Relaxed structures from a DFT study of Cl substituting for Si at the coincidence interface of Si-terminated CoSi2(111) with Ti(0001)

They can include metastable forms and reference structures, such as a clean host or a free molecule. Learned potentials proposed many of the starting structures, and made any amorphous part.

A periodic cell (ClCo35Si69Ti48), relaxed in r2SCAN with the first 33 atoms held:
153
Lattice="9.3964 3.255 0 -7.5171 6.51 0 0 0 24.5495" pbc="T T T"
Ti -2.582 3.976 19.993
Ti -0.262 5.551 19.993
Ti -2.786 6.772 19.993
Ti 3.938 2.813 20.149
Ti 2.344 4.962 20.149
Ti 5.002 5.268 20.149
Ti 0.181 2.94 20.342
Ti -5.064 4.898 20.342
Ti -0.746 8.461 20.342
Ti 1.876 1.006 20.948
Ti 7.598 4.386 20.948
Ti 1.81 7.652 20.948
Si 1.96 3.298 22.224
Si 5.571 3.313 22.224
Si 3.753 6.433 22.224
Si 0.003 0.008 22.316
Si -1.723 3.297 22.284
Si -3.803 6.368 22.284
Si -0.104 6.634 22.284
Co 3.776 2.086 22.809
Co -1.877 5.433 22.825
Co 1.795 5.466 22.809
Co 5.712 5.491 22.809
Co 0.103 2.148 22.915
Co -5.711 5.361 22.915
Co -0.022 8.79 22.915
Si -3.765 4.341 23.73
Si 0.013 4.343 23.73
Si 3.761 4.348 23.66
Si -1.878 7.614 23.73
Si 1.922 1.044 23.759
Si 7.541 4.407 23.759
Si 1.82 7.592 23.759
Si 3.779 2.171 0.639
Si -1.864 5.437 0.641
Si 1.885 5.436 0.638
Si 5.662 5.446 0.641
Si 0.041 2.184 0.686
Si -5.63 5.414 0.686
Si 0.002 8.709 0.687
Co -3.736 4.35 1.439
Co 0.017 4.359 1.438
Co 3.778 4.351 1.37
Co -1.868 7.603 1.441
Co 1.918 1.089 1.452
Co 7.533 4.372 1.453
Co 1.881 7.59 1.452
Si 0.022 0.009 2.215
Si -1.856 3.28 2.209
Si 1.908 3.271 2.199
Si 5.652 3.271 2.205
Si -3.729 6.513 2.219
Si 0.007 6.518 2.218
Si 3.779 6.513 2.204
Si 1.918 1.097 3.749
Si -3.722 4.356 3.743
Si 0.042 4.362 3.741
Si 3.799 4.359 3.705
Si -1.848 7.614 3.746
Si 1.913 7.609 3.749
Si 7.559 4.358 3.751
Co -1.837 3.275 4.502
Co 1.927 3.273 4.494
Co 5.676 3.277 4.504
Co -7.475 6.518 4.512
Co -3.725 6.521 4.516
Co 0.034 6.533 4.514
Co 3.797 6.524 4.502
Si 0.046 2.185 5.253
Si 3.801 2.186 5.27
Si -5.598 5.435 5.291
Si -1.84 5.443 5.277
Si 1.917 5.44 5.261
Si 5.68 5.444 5.27
Si 0.038 8.699 5.283
Si -1.824 3.288 6.791
Si 1.939 3.274 6.794
Si 5.698 3.282 6.805
Si -7.449 6.514 6.808
Si -3.703 6.53 6.809
Si 0.044 6.535 6.808
Si 3.82 6.533 6.801
Co 0.05 2.184 7.539
Co 3.828 2.18 7.579
Co -5.556 5.435 7.613
Co -1.834 5.45 7.582
Co 1.932 5.454 7.561
Co 5.711 5.467 7.575
Co 0.056 8.701 7.593
Si 0.047 4.354 8.335
Si 3.829 4.37 8.282
Si 1.929 1.111 8.351
Si -3.677 4.364 8.426
Si 7.569 4.359 8.376
Si -1.808 7.602 8.399
Si 1.949 7.622 8.368
Si 0.014 2.178 9.766
Si 3.844 2.179 9.835
Si 1.939 5.453 9.816
Si 5.731 5.465 9.844
Si 0.089 8.685 9.84
Si -1.81 5.429 9.851
Si -5.542 5.464 9.881
Co 0.051 4.342 10.645
Co 3.821 4.37 10.567
Co 1.913 1.133 10.676
Co 7.588 4.278 10.733
Co 1.992 7.649 10.716
Co -3.691 4.426 10.829
Co -1.741 7.59 10.764
Si 1.984 3.328 11.274
Si 5.626 3.288 11.326
Si 0.216 6.401 11.347
Si 3.822 6.486 11.328
Si -3.685 6.725 11.4
Si -7.405 6.542 11.455
Ti -0.249 2.503 12.293
Cl -2.416 3.214 12.562
Ti -1.809 5.472 12.623
Ti -0.031 8.514 12.584
Ti -5.402 5.521 12.767
Ti 3.714 4.265 13.178
Ti 2.168 1.669 13.281
Ti 2.127 6.976 13.294
Ti 4.855 1.712 13.416
Ti 0.954 4.598 13.391
Ti 6.654 4.288 13.496
Ti 4.969 6.548 13.67
Ti -0.176 0.288 14.106
Ti -1.926 3.601 15.113
Ti -3.308 6.102 15.148
Ti -0.556 6.062 15.197
Ti 0.596 2.865 15.42
Ti -0.985 8.702 15.421
Ti 2.708 5.516 15.528
Ti 3.291 2.836 15.573
Ti 5.381 4.629 15.643
Ti 3.995 7.835 15.63
Ti 1.458 7.905 15.827
Ti 1.74 0.646 15.896
Ti 8.279 4.072 16.378
Ti -2.818 8.009 17.44
Ti 0.837 4.847 17.452
Ti 5.583 6.547 17.482
Ti -1.995 5.371 17.62
Ti 3.712 4.413 17.904
Ti -0.063 7.476 17.934
Ti -1.128 2.719 17.985
Ti -4.693 6.125 18.055
Ti 1.817 2.244 18.162
Ti 6.413 3.739 18.188
Ti 2.72 7.045 18.219
Ti 0.001 0.012 18.958

A periodic cell (ClCo35Si69Ti48), relaxed in r2SCAN with the first 33 atoms held:
153
Lattice="9.3964 3.255 0 -7.5171 6.51 0 0 0 24.5495" pbc="T T T"
Ti -2.582 3.976 19.993
Ti -0.262 5.551 19.993
Ti -2.786 6.772 19.993
Ti 3.938 2.813 20.149
Ti 2.344 4.962 20.149
Ti 5.002 5.268 20.149
Ti 0.181 2.94 20.342
Ti -5.064 4.898 20.342
Ti -0.746 8.461 20.342
Ti 1.876 1.006 20.948
Ti 7.598 4.386 20.948
Ti 1.81 7.652 20.948
Si 1.96 3.298 22.224
Si 5.571 3.313 22.224
Si 3.753 6.433 22.224
Si 0.003 0.008 22.316
Si -1.723 3.297 22.284
Si -3.803 6.368 22.284
Si -0.104 6.634 22.284
Co 3.776 2.086 22.809
Co -1.877 5.433 22.825
Co 1.795 5.466 22.809
Co 5.712 5.491 22.809
Co 0.103 2.148 22.915
Co -5.711 5.361 22.915
Co -0.022 8.79 22.915
Si -3.765 4.341 23.73
Si 0.013 4.343 23.73
Si 3.761 4.348 23.66
Si -1.878 7.614 23.73
Si 1.922 1.044 23.759
Si 7.541 4.407 23.759
Si 1.82 7.592 23.759
Si 3.768 2.165 0.637
Si -1.876 5.432 0.638
Si 1.869 5.432 0.636
Si 5.649 5.442 0.638
Si 0.026 2.179 0.684
Si -5.644 5.409 0.684
Si -0.012 8.705 0.684
Co 1.903 1.082 1.449
Co -3.75 4.343 1.437
Co 3.762 4.347 1.368
Co 0 4.352 1.437
Co -1.882 7.598 1.437
Co 1.865 7.585 1.448
Co 7.516 4.367 1.45
Si 0.003 0.003 2.206
Si -1.875 3.273 2.214
Si 1.889 3.264 2.188
Si 5.634 3.266 2.198
Si -3.745 6.506 2.215
Si -0.011 6.511 2.213
Si 3.761 6.507 2.196
Si 1.885 1.08 3.744
Si -3.754 4.341 3.738
Si 0.002 4.349 3.738
Si 3.763 4.348 3.702
Si 7.522 4.351 3.745
Si -1.884 7.605 3.737
Si 1.875 7.597 3.741
Co -1.874 3.262 4.51
Co 1.888 3.255 4.48
Co 5.64 3.268 4.494
Co -3.755 6.503 4.511
Co -0.01 6.52 4.507
Co 3.761 6.514 4.491
Co 1.88 9.762 4.498
Si 3.765 2.171 5.245
Si 1.878 5.425 5.232
Si 0.007 2.169 5.251
Si -5.639 5.425 5.27
Si -1.878 5.425 5.285
Si 5.637 5.433 5.272
Si -0.002 8.688 5.273
Si 1.891 3.249 6.777
Si -1.886 3.262 6.802
Si 5.651 3.273 6.793
Si 9.393 3.255 6.79
Si -3.746 6.491 6.803
Si -0.017 6.518 6.795
Si 3.757 6.525 6.791
Co 3.795 2.147 7.537
Co -0.007 2.169 7.538
Co 1.86 5.438 7.515
Co -5.637 5.436 7.577
Co -1.872 5.419 7.607
Co 5.632 5.45 7.588
Co -0.003 8.682 7.583
Si 1.884 1.11 8.334
Si 3.738 4.327 8.263
Si 1.886 7.605 8.35
Si 0.007 4.317 8.355
Si 7.505 4.34 8.356
Si -3.767 4.362 8.395
Si -1.85 7.581 8.399
Si 1.852 5.481 9.748
Si -0.028 2.126 9.78
Si 3.826 2.103 9.791
Si 5.586 5.423 9.84
Si -5.64 5.455 9.835
Si 0.023 8.673 9.84
Si -1.884 5.421 9.862
Co 3.689 4.31 10.528
Co 1.86 1.066 10.642
Co -0.087 4.279 10.7
Co 7.455 4.3 10.703
Co 1.928 7.631 10.71
Co -3.79 4.464 10.77
Co -1.74 7.524 10.796
Si -2.101 3.2 11.349
Si 3.799 6.452 11.317
Si -0.03 0.033 11.408
Si 5.536 3.254 11.365
Si 0.2 6.337 11.42
Si -3.715 6.729 11.452
Cl 2.161 3.529 12.003
Ti -0.049 2.426 12.394
Ti -0.069 8.487 12.611
Ti -1.841 5.392 12.732
Ti -5.536 5.506 12.67
Ti 3.934 4.372 13.293
Ti 6.918 4.527 13.323
Ti 2.17 6.94 13.264
Ti 2.397 1.639 13.379
Ti -3.945 3.439 13.406
Ti -2.576 8.205 13.485
Ti 0.926 4.748 13.603
Ti -0.184 0.235 14.15
Ti -1.837 3.67 15.167
Ti -3.267 6.098 15.199
Ti -0.573 6.166 15.305
Ti 6.611 2.295 15.441
Ti 0.646 2.834 15.423
Ti 4.096 7.758 15.455
Ti 5.542 4.735 15.584
Ti 2.811 5.491 15.575
Ti 3.386 2.853 15.653
Ti 1.552 7.862 15.819
Ti -5.722 7.115 15.903
Ti 8.397 4.022 16.458
Ti 0.895 4.856 17.436
Ti -3.804 3.342 17.495
Ti -2.74 7.996 17.453
Ti -1.935 5.377 17.683
Ti 3.767 4.436 17.909
Ti -1.106 2.721 17.991
Ti -4.651 6.112 18.041
Ti 0.013 7.516 17.967
Ti 1.836 2.231 18.161
Ti 6.429 3.75 18.169
Ti 2.784 7.063 18.205
Ti 0.03 0.021 18.998

A periodic cell (ClCo35Si69Ti48), relaxed in r2SCAN with the first 33 atoms held:
153
Lattice="9.3964 3.255 0 -7.5171 6.51 0 0 0 24.5495" pbc="T T T"
Ti -2.582 3.976 19.993
Ti -0.262 5.551 19.993
Ti -2.786 6.772 19.993
Ti 3.938 2.813 20.149
Ti 2.344 4.962 20.149
Ti 5.002 5.268 20.149
Ti 0.181 2.94 20.342
Ti -5.064 4.898 20.342
Ti -0.746 8.461 20.342
Ti 1.876 1.006 20.948
Ti 7.598 4.386 20.948
Ti 1.81 7.652 20.948
Si 1.96 3.298 22.224
Si 5.571 3.313 22.224
Si 3.753 6.433 22.224
Si 0.003 0.008 22.316
Si -1.723 3.297 22.284
Si -3.803 6.368 22.284
Si -0.104 6.634 22.284
Co 3.776 2.086 22.809
Co -1.877 5.433 22.825
Co 1.795 5.466 22.809
Co 5.712 5.491 22.809
Co 0.103 2.148 22.915
Co -5.711 5.361 22.915
Co -0.022 8.79 22.915
Si -3.765 4.341 23.73
Si 0.013 4.343 23.73
Si 3.761 4.348 23.66
Si -1.878 7.614 23.73
Si 1.922 1.044 23.759
Si 7.541 4.407 23.759
Si 1.82 7.592 23.759
Si 3.77 2.171 0.632
Si -1.874 5.435 0.636
Si 1.871 5.435 0.634
Si 5.649 5.446 0.634
Si 0.029 2.186 0.681
Si -5.64 5.414 0.681
Si -0.01 8.711 0.68
Co 1.909 1.091 1.443
Co -3.748 4.348 1.433
Co 0.003 4.357 1.433
Co 3.763 4.352 1.361
Co 7.518 4.375 1.443
Co -1.879 7.603 1.431
Co 1.867 7.59 1.444
Si 0.006 0.012 2.183
Si -1.873 3.28 2.207
Si 1.893 3.271 2.189
Si 5.636 3.273 2.183
Si -3.741 6.512 2.204
Si -0.008 6.516 2.201
Si 3.763 6.512 2.187
Si 1.897 1.101 3.734
Si -3.749 4.354 3.731
Si 0.013 4.356 3.729
Si 3.764 4.36 3.688
Si 7.524 4.367 3.733
Si -1.873 7.615 3.728
Si 1.882 7.609 3.734
Co 0.01 0.021 4.465
Co -1.866 3.277 4.501
Co 1.898 3.272 4.483
Co 5.636 3.283 4.473
Co -3.745 6.523 4.496
Co 0.005 6.523 4.493
Co 3.762 6.519 4.479
Si 0.016 2.186 5.239
Si 3.771 2.186 5.25
Si -5.632 5.439 5.231
Si 5.644 5.448 5.247
Si 0.005 8.703 5.214
Si -1.871 5.441 5.269
Si 1.885 5.437 5.252
Si 0 0.022 6.753
Si -1.858 3.287 6.789
Si 1.905 3.271 6.777
Si 5.646 3.299 6.766
Si -3.743 6.52 6.783
Si -0.005 6.525 6.78
Si 3.756 6.526 6.773
Co 0.025 2.188 7.528
Co -5.638 5.445 7.515
Co -0.009 8.703 7.491
Co 3.8 2.18 7.558
Co -1.866 5.442 7.584
Co 1.861 5.443 7.563
Co 5.656 5.473 7.555
Si 3.773 4.363 8.243
Si 1.907 1.113 8.321
Si 7.542 4.362 8.303
Si 1.874 7.627 8.31
Si -0.007 4.33 8.382
Si -3.759 4.387 8.359
Si -1.853 7.603 8.361
Si -5.66 5.497 9.728
Si -0.022 8.682 9.711
Si 0.063 2.15 9.777
Si 3.823 2.181 9.831
Si -1.862 5.441 9.849
Si 1.845 5.433 9.817
Si 5.674 5.487 9.811
Co 3.764 4.393 10.518
Co 7.539 4.37 10.612
Co 1.868 7.62 10.644
Co 1.951 1.142 10.651
Co -3.77 4.462 10.723
Co -0.062 4.272 10.763
Co -1.761 7.6 10.766
Si 3.784 6.498 11.208
Si 1.974 3.315 11.307
Si 5.622 3.322 11.253
Si 0.132 6.402 11.305
Si -2.063 3.222 11.442
Si -3.689 6.673 11.41
Cl 8.677 3.163 12.159
Ti -5.829 5.604 12.233
Ti -0.015 2.194 12.441
Ti -1.827 5.441 12.718
Ti 3.803 4.238 13.155
Ti 5.07 1.795 13.264
Ti 5.339 6.75 13.283
Ti 0.072 7.9 13.331
Ti 2.397 1.618 13.381
Ti 6.835 4.293 13.39
Ti 0.893 4.676 13.358
Ti 2.489 6.761 13.403
Ti -7.145 6.575 14.305
Ti -2.027 3.77 15.14
Ti -3.422 6.309 15.116
Ti 0.527 2.873 15.343
Ti -0.605 6.115 15.305
Ti 5.241 4.794 15.453
Ti 4.072 7.748 15.516
Ti 6.322 2.299 15.589
Ti 3.275 2.61 15.615
Ti 2.612 5.339 15.614
Ti 1.465 7.872 15.914
Ti 7.966 4.274 15.996
Ti 1.262 0.499 16.486
Ti -3.772 3.312 17.538
Ti 0.805 4.84 17.51
Ti -2.772 8.129 17.622
Ti -1.954 5.46 17.661
Ti -1.009 2.76 17.872
Ti 3.864 4.313 17.855
Ti -4.624 6.095 18.022
Ti 0.064 7.496 18.046
Ti 1.93 2.337 18.188
Ti 2.854 7.074 18.171
Ti 6.587 3.865 18.262
Ti 1.881 9.757 18.992

A periodic cell (ClCo35Si69Ti48), relaxed in r2SCAN with the first 33 atoms held:
153
Lattice="9.3964 3.255 0 -7.5171 6.51 0 0 0 24.5495" pbc="T T T"
Ti -2.582 3.976 19.993
Ti -0.262 5.551 19.993
Ti -2.786 6.772 19.993
Ti 3.938 2.813 20.149
Ti 2.344 4.962 20.149
Ti 5.002 5.268 20.149
Ti 0.181 2.94 20.342
Ti -5.064 4.898 20.342
Ti -0.746 8.461 20.342
Ti 1.876 1.006 20.948
Ti 7.598 4.386 20.948
Ti 1.81 7.652 20.948
Si 1.96 3.298 22.224
Si 5.571 3.313 22.224
Si 3.753 6.433 22.224
Si 0.003 0.008 22.316
Si -1.723 3.297 22.284
Si -3.803 6.368 22.284
Si -0.104 6.634 22.284
Co 3.776 2.086 22.809
Co -1.877 5.433 22.825
Co 1.795 5.466 22.809
Co 5.712 5.491 22.809
Co 0.103 2.148 22.915
Co -5.711 5.361 22.915
Co -0.022 8.79 22.915
Si -3.765 4.341 23.73
Si 0.013 4.343 23.73
Si 3.761 4.348 23.66
Si -1.878 7.614 23.73
Si 1.922 1.044 23.759
Si 7.541 4.407 23.759
Si 1.82 7.592 23.759
Si 3.769 2.17 0.641
Si -1.873 5.436 0.64
Si 1.874 5.435 0.637
Si 5.649 5.446 0.639
Si 0.029 2.182 0.685
Si -5.641 5.415 0.684
Si -0.011 8.709 0.685
Co 3.764 4.349 1.371
Co -3.748 4.351 1.436
Co 0.007 4.355 1.437
Co -1.88 7.602 1.44
Co 1.867 7.591 1.446
Co 1.906 1.088 1.452
Co 7.516 4.371 1.45
Si 0.004 0.01 2.204
Si -1.872 3.279 2.206
Si 1.893 3.268 2.206
Si 5.635 3.269 2.207
Si -3.744 6.512 2.223
Si -0.008 6.515 2.208
Si 3.763 6.512 2.193
Si 1.893 1.096 3.748
Si -3.749 4.358 3.735
Si 0.022 4.354 3.737
Si 3.768 4.354 3.705
Si 7.52 4.357 3.743
Si -1.88 7.614 3.743
Si 1.881 7.61 3.736
Co 0.006 0.014 4.496
Co -1.864 3.276 4.496
Co 1.906 3.262 4.511
Co 5.636 3.272 4.513
Co -3.752 6.524 4.527
Co 0.001 6.529 4.501
Co 3.764 6.522 4.486
Si 1.887 5.438 5.243
Si 5.648 5.447 5.25
Si 0.011 2.184 5.252
Si 3.774 2.179 5.315
Si -5.636 5.436 5.257
Si -1.87 5.439 5.274
Si 0.005 8.696 5.261
Si 0.005 0.017 6.784
Si -1.859 3.286 6.784
Si 1.9 3.265 6.803
Si 5.658 3.284 6.805
Si -3.748 6.512 6.811
Si 0.003 6.522 6.784
Si 3.761 6.536 6.778
Co 0 2.202 7.549
Co 1.856 5.449 7.547
Co 3.796 2.159 7.625
Co -5.634 5.427 7.564
Co -1.875 5.428 7.592
Co 5.671 5.481 7.554
Co 0.025 8.701 7.57
Si 3.768 4.441 8.198
Si 1.804 1.062 8.286
Si 7.534 4.359 8.341
Si -1.745 7.548 8.318
Si -3.759 4.382 8.392
Si -0.01 4.351 8.373
Si 1.896 7.609 8.361
Cl 3.849 2.072 9.836
Si 0.038 2.177 9.795
Si 1.87 5.41 9.807
Si 5.667 5.445 9.806
Si -5.629 5.479 9.841
Si 0.02 8.684 9.839
Si -1.891 5.465 9.877
Co 3.803 4.325 10.496
Co 1.886 1.134 10.722
Co -0.075 4.298 10.739
Co 7.568 4.33 10.671
Co 1.928 7.6 10.693
Co -3.796 4.468 10.775
Co -1.746 7.562 10.867
Si -2.082 3.211 11.334
Si 3.789 6.419 11.287
Si 0.049 0.032 11.353
Si 1.938 3.455 11.428
Si 0.168 6.38 11.392
Si 5.67 3.415 11.494
Si -3.664 6.569 11.786
Ti -0.079 2.375 12.47
Ti 0.03 8.564 12.594
Ti -5.65 5.413 12.721
Ti -1.71 5.311 12.803
Ti 3.828 4.353 13.228
Ti 2.349 1.682 13.298
Ti 2.081 6.801 13.267
Ti 4.973 1.741 13.425
Ti -3.93 3.44 13.366
Ti 6.972 4.563 13.432
Ti 0.989 4.578 13.579
Ti -0.156 0.218 14.182
Ti -3.258 6.08 15.075
Ti -1.869 3.655 15.227
Ti -0.51 6.106 15.317
Ti -0.882 8.758 15.414
Ti 0.632 2.802 15.451
Ti 4.12 7.679 15.463
Ti 3.369 2.818 15.585
Ti 5.48 4.692 15.563
Ti 2.775 5.437 15.586
Ti 1.595 7.861 15.831
Ti -5.711 7.067 15.884
Ti 8.38 4 16.467
Ti -2.756 7.984 17.413
Ti -3.805 3.294 17.519
Ti 0.884 4.816 17.476
Ti -1.945 5.383 17.666
Ti 3.771 4.398 17.902
Ti 0.01 7.501 17.949
Ti -1.102 2.707 18.008
Ti -4.652 6.077 18.022
Ti 1.843 2.191 18.154
Ti 6.411 3.741 18.163
Ti 2.784 7.043 18.21
Ti -7.491 6.514 19

A slab (ClCo35Si69Ti48, net moment 15.6 μB), relaxed in r2SCAN with the first 33 atoms held:
153
Lattice="9.3964 3.255 0 -7.5171 6.51 0 0 0 35.7" pbc="T T F"
Ti -2.58 3.977 13.349
Ti -0.26 5.552 13.349
Ti -2.784 6.773 13.349
Ti 3.94 2.814 13.506
Ti 2.346 4.963 13.506
Ti 5.004 5.27 13.506
Ti 0.183 2.941 13.698
Ti -5.062 4.899 13.698
Ti -0.744 8.462 13.698
Ti 1.878 1.007 14.305
Ti 7.6 4.387 14.305
Ti 1.812 7.653 14.305
Si -1.721 3.299 15.64
Si 1.962 3.299 15.58
Si 5.573 3.314 15.58
Si -3.801 6.369 15.64
Si 3.755 6.434 15.58
Si -0.102 6.635 15.64
Si 0.005 0.009 15.672
Co 3.778 2.088 16.165
Co -1.875 5.434 16.181
Co 1.797 5.467 16.165
Co 5.714 5.493 16.165
Co 0.105 2.149 16.272
Co -5.709 5.362 16.272
Co -0.02 8.791 16.272
Si 3.763 4.349 17.016
Si 1.924 1.046 17.115
Si -3.763 4.343 17.086
Si 0.015 4.344 17.086
Si 7.544 4.408 17.115
Si -1.876 7.615 17.086
Si 1.822 7.593 17.115
Cl 6.845 5.455 4.615
Ti -3.858 3.345 6.419
Ti 4.711 1.729 6.549
Ti -0.947 2.728 6.464
Ti 6.591 3.827 6.493
Ti 0.903 4.885 6.526
Ti 3.661 4.366 6.556
Ti -1.889 5.535 6.577
Ti -4.743 6.045 6.631
Ti 0.056 7.685 6.638
Ti 1.836 2.122 6.66
Ti 2.739 7.122 6.671
Ti 0.016 0.01 6.867
Ti 0.581 3.301 8.747
Ti -2.229 3.814 8.669
Ti 5.322 4.894 8.687
Ti 6.253 2.245 8.775
Ti 3.368 2.759 8.792
Ti -5.01 4.359 8.778
Ti 2.492 5.506 8.801
Ti -0.297 6.031 8.76
Ti -3.162 6.589 8.772
Ti 8.086 4.375 8.921
Ti 1.526 0.618 9.076
Ti 1.611 8.193 9.097
Ti 4.796 1.751 11.091
Ti 3.781 4.361 11.104
Ti 0.993 4.746 11.088
Ti -1.878 5.42 11.134
Ti 5.523 6.534 11.059
Ti -0.97 2.739 11.235
Ti -4.669 5.988 11.274
Ti -0.001 7.555 11.278
Ti 6.63 3.87 11.44
Ti 1.93 2.117 11.495
Ti 2.75 7.061 11.492
Ti -7.504 6.513 12.132
Si 3.771 2.167 18.546
Si -1.874 5.433 18.546
Si 1.873 5.435 18.545
Si 5.651 5.444 18.546
Si 0.03 2.181 18.592
Si -5.644 5.413 18.59
Si -0.008 8.706 18.59
Co -3.751 4.348 19.347
Co 3.765 4.348 19.282
Co 0.006 4.355 19.348
Co 1.907 1.086 19.364
Co 7.518 4.367 19.361
Co -1.877 7.598 19.351
Co 1.867 7.588 19.366
Si 0.006 0.006 20.123
Si -1.873 3.276 20.12
Si 1.892 3.267 20.113
Si 5.636 3.266 20.113
Si -3.743 6.509 20.132
Si -0.006 6.512 20.136
Si 3.763 6.509 20.115
Si 3.766 4.349 21.62
Si 1.887 1.091 21.663
Si -3.754 4.345 21.652
Si 7.525 4.348 21.658
Si 0.01 4.352 21.652
Si -1.876 7.602 21.657
Si 1.881 7.602 21.665
Co 0.006 0.006 22.424
Co -1.869 3.262 22.408
Co 1.893 3.266 22.413
Co 5.641 3.264 22.413
Co -3.756 6.512 22.431
Co 0.004 6.52 22.436
Co 3.762 6.511 22.418
Si 0.01 2.179 23.166
Si 3.766 2.175 23.178
Si -5.635 5.425 23.186
Si -1.875 5.427 23.172
Si 1.884 5.43 23.183
Si 5.645 5.432 23.163
Si 0.003 8.69 23.186
Si -1.873 3.26 24.7
Si 1.892 3.26 24.718
Si 5.641 3.255 24.718
Si -7.506 6.509 24.728
Si -3.755 6.518 24.727
Si 0.005 6.523 24.737
Si 3.757 6.512 24.726
Co 0.01 2.177 25.462
Co 3.765 2.174 25.489
Co -5.624 5.423 25.498
Co -1.878 5.428 25.47
Co 1.877 5.423 25.497
Co 5.644 5.425 25.462
Co 0.004 8.695 25.5
Si -0.006 4.338 26.25
Si 7.528 4.356 26.248
Si 1.881 1.086 26.26
Si -3.744 4.332 26.251
Si 3.765 4.348 26.258
Si -1.87 7.595 26.263
Si 1.884 7.597 26.254
Si 0.019 2.167 27.752
Si 3.764 2.173 27.785
Si -5.593 5.4 27.8
Si -1.875 5.445 27.759
Si 1.839 5.407 27.799
Si 5.63 5.42 27.753
Si 0.008 8.734 27.801
Co 1.889 1.076 28.549
Co -3.707 4.31 28.527
Co -0.045 4.314 28.526
Co 3.753 4.345 28.546
Co 7.527 4.402 28.526
Co 1.883 7.596 28.529
Co -1.868 7.608 28.552
Si 1.892 3.254 29.17
Si 5.638 3.255 29.173
Si -3.754 6.518 29.174
Si 0.019 6.526 29.158
Si 3.742 6.519 29.157
Si 1.892 9.745 29.158

A slab (ClCo35Si69Ti48, net moment 16.5 μB), relaxed in r2SCAN with the first 33 atoms held:
153
Lattice="9.3964 3.255 0 -7.5171 6.51 0 0 0 35.7" pbc="T T F"
Ti -2.58 3.977 13.349
Ti -0.26 5.552 13.349
Ti -2.784 6.773 13.349
Ti 3.94 2.814 13.506
Ti 2.346 4.963 13.506
Ti 5.004 5.27 13.506
Ti 0.183 2.941 13.698
Ti -5.062 4.899 13.698
Ti -0.744 8.462 13.698
Ti 1.878 1.007 14.305
Ti 7.6 4.387 14.305
Ti 1.812 7.653 14.305
Si -1.721 3.299 15.64
Si 1.962 3.299 15.58
Si 5.573 3.314 15.58
Si -3.801 6.369 15.64
Si 3.755 6.434 15.58
Si -0.102 6.635 15.64
Si 0.005 0.009 15.672
Co 3.778 2.088 16.165
Co -1.875 5.434 16.181
Co 1.797 5.467 16.165
Co 5.714 5.493 16.165
Co 0.105 2.149 16.272
Co -5.709 5.362 16.272
Co -0.02 8.791 16.272
Si 3.763 4.349 17.016
Si 1.924 1.046 17.115
Si -3.763 4.343 17.086
Si 0.015 4.344 17.086
Si 7.544 4.408 17.115
Si -1.876 7.615 17.086
Si 1.822 7.593 17.115
Ti 4.743 1.67 6.5
Ti 3.76 4.349 6.509
Ti 0.947 4.835 6.5
Ti -1.881 5.434 6.532
Ti 5.583 6.541 6.501
Ti 1.877 2.109 6.627
Ti -0.957 2.664 6.589
Ti 6.64 3.841 6.628
Ti -4.742 6.021 6.592
Ti 2.759 7.1 6.626
Ti 0.058 7.619 6.588
Ti 0 0.011 6.835
Ti -2.21 3.785 8.726
Ti -0.287 5.971 8.724
Ti -3.143 6.543 8.727
Ti 6.26 2.176 8.762
Ti 3.413 2.727 8.753
Ti 0.626 3.267 8.762
Ti -5.01 4.348 8.764
Ti 5.336 4.861 8.753
Ti 2.528 5.46 8.751
Ti 1.548 0.588 9.03
Ti 8.119 4.316 9.028
Ti 1.602 8.142 9.024
Ti 4.79 1.746 11.083
Ti 3.762 4.352 11.101
Ti 0.99 4.761 11.081
Ti -1.878 5.434 11.129
Ti 5.498 6.548 11.084
Ti -0.973 2.747 11.265
Ti -4.659 6.001 11.269
Ti -0.003 7.562 11.266
Ti 1.918 2.117 11.479
Ti 6.619 3.874 11.479
Ti 2.742 7.066 11.478
Ti 0.002 0.013 12.13
Si 3.77 2.167 18.546
Si -1.875 5.433 18.546
Si 1.872 5.435 18.545
Si 5.651 5.444 18.545
Si 0.029 2.182 18.591
Si -5.644 5.413 18.59
Si -0.008 8.707 18.591
Co -3.752 4.347 19.348
Co 3.765 4.349 19.28
Co 0.004 4.356 19.349
Co -1.877 7.598 19.35
Co 1.905 1.087 19.363
Co 7.519 4.369 19.361
Co 1.867 7.588 19.365
Si 0.006 0.006 20.123
Si -1.873 3.276 20.123
Si 1.891 3.268 20.109
Si 5.637 3.266 20.108
Si -3.744 6.509 20.127
Si -0.006 6.514 20.135
Si 3.761 6.509 20.115
Si 3.766 4.348 21.619
Si 1.887 1.093 21.662
Si -3.758 4.343 21.654
Si 7.528 4.348 21.66
Si 0.009 4.357 21.654
Si -1.877 7.603 21.656
Si 1.881 7.603 21.666
Co 0.011 0.005 22.424
Co -1.87 3.264 22.41
Co 1.892 3.269 22.406
Co 5.643 3.264 22.406
Co -3.758 6.512 22.423
Co 0.002 6.527 22.436
Co 3.756 6.508 22.418
Si 0.009 2.18 23.165
Si 3.765 2.176 23.167
Si -5.633 5.42 23.195
Si -1.876 5.429 23.171
Si 1.877 5.43 23.193
Si 5.644 5.433 23.162
Si 0.005 8.697 23.196
Si -1.874 3.262 24.704
Si 1.885 3.262 24.709
Si 5.643 3.261 24.709
Si -7.49 6.505 24.729
Si -3.754 6.514 24.718
Si 0.001 6.542 24.738
Si 3.743 6.501 24.727
Co 0.011 2.176 25.458
Co 3.764 2.176 25.47
Co -5.61 5.405 25.508
Co -1.877 5.435 25.465
Co 1.852 5.42 25.507
Co 5.64 5.426 25.457
Co 0.011 8.72 25.511
Si 1.897 1.072 26.245
Si 3.743 4.343 26.243
Si -1.866 7.62 26.247
Si -3.733 4.327 26.288
Si -0.019 4.334 26.287
Si 7.528 4.372 26.287
Si 1.883 7.599 26.27
Si 0.075 2.132 27.708
Si 5.572 5.39 27.708
Si -1.873 5.512 27.713
Si 3.763 2.175 27.773
Si -5.553 5.374 27.818
Si 1.794 5.389 27.818
Si 0.013 8.784 27.819
Co 1.899 1.055 28.54
Co 3.727 4.349 28.537
Co -1.853 7.63 28.543
Co 1.883 7.599 28.547
Co -3.608 4.256 28.619
Co -0.144 4.26 28.618
Co 7.526 4.516 28.619
Si 1.889 3.234 29.193
Si 5.619 3.27 29.195
Si -7.502 6.5 29.176
Si -3.735 6.531 29.197
Si 0.01 6.53 29.177
Si 3.746 6.513 29.174
Cl -1.873 3.258 29.968
